Relaxed crystal structures

Sc6IrAg5 (Cmmm), relaxed in r2SCAN:
{"group": "Cmmm", "cell": {"a": 4.77, "b": 14.351, "c": 6.771}, "sites": [["Sc", "4k", 0, 0, 0.2343], ["Sc", "8n", 0, 0.3413, 0.2428], ["Ir", "2b", 0.5, 0, 0], ["Ag", "2c", 0.5, 0, 0.5], ["Ag", "4i", 0, 0.1738, 0], ["Ag", "4j", 0, 0.1678, 0.5]]}

Y6RhAg5 (Cmmm), relaxed in r2SCAN:
{"group": "Cmmm", "cell": {"a": 5.063, "b": 15.196, "c": 7.217}, "sites": [["Y", "4k", 0, 0, 0.2379], ["Y", "8n", 0, 0.3397, 0.2444], ["Rh", "2b", 0.5, 0, 0], ["Ag", "2c", 0.5, 0, 0.5], ["Ag", "4i", 0, 0.1732, 0], ["Ag", "4j", 0, 0.1671, 0.5]]}

Y6Ag5Tl (Cmmm), relaxed in r2SCAN:
{"group": "Cmmm", "cell": {"a": 5.138, "b": 15.476, "c": 7.37}, "sites": [["Y", "4k", 0, 0, 0.2421], ["Y", "8n", 0, 0.3309, 0.2454], ["Ag", "2b", 0.5, 0, 0], ["Ag", "4i", 0, 0.166, 0], ["Ag", "4j", 0, 0.1665, 0.5], ["Tl", "2c", 0.5, 0, 0.5]]}

Y2AgTl (Fm-3m), relaxed in r2SCAN:
{"group": "Fm-3m", "cell": {"a": 7.419}, "sites": [["Y", "8c", 0.25, 0.25, 0.25], ["Ag", "4a", 0, 0, 0], ["Tl", "4b", 0.5, 0.5, 0.5]]}

Mg6PtAg5 (Cmmm), relaxed in r2SCAN:
{"group": "Cmmm", "cell": {"a": 4.618, "b": 13.899, "c": 6.565}, "sites": [["Mg", "4k", 0, 0, 0.2373], ["Mg", "8n", 0, 0.3393, 0.2446], ["Pt", "2b", 0.5, 0, 0], ["Ag", "2c", 0.5, 0, 0.5], ["Ag", "4i", 0, 0.171, 0], ["Ag", "4j", 0, 0.1691, 0.5]]}

La6PtAg5 (Cmmm), relaxed in r2SCAN:
{"group": "Cmmm", "cell": {"a": 5.321, "b": 16.096, "c": 7.598}, "sites": [["La", "4k", 0, 0, 0.2346], ["La", "8n", 0, 0.3423, 0.2446], ["Pt", "2b", 0.5, 0, 0], ["Ag", "2c", 0.5, 0, 0.5], ["Ag", "4i", 0, 0.1815, 0], ["Ag", "4j", 0, 0.171, 0.5]]}

Ca6PtAg5 (Cmmm), relaxed in r2SCAN:
{"group": "Cmmm", "cell": {"a": 5.145, "b": 15.464, "c": 7.292}, "sites": [["Ca", "4k", 0, 0, 0.2368], ["Ca", "8n", 0, 0.34, 0.2442], ["Pt", "2b", 0.5, 0, 0], ["Ag", "2c", 0.5, 0, 0.5], ["Ag", "4i", 0, 0.1746, 0], ["Ag", "4j", 0, 0.169, 0.5]]}
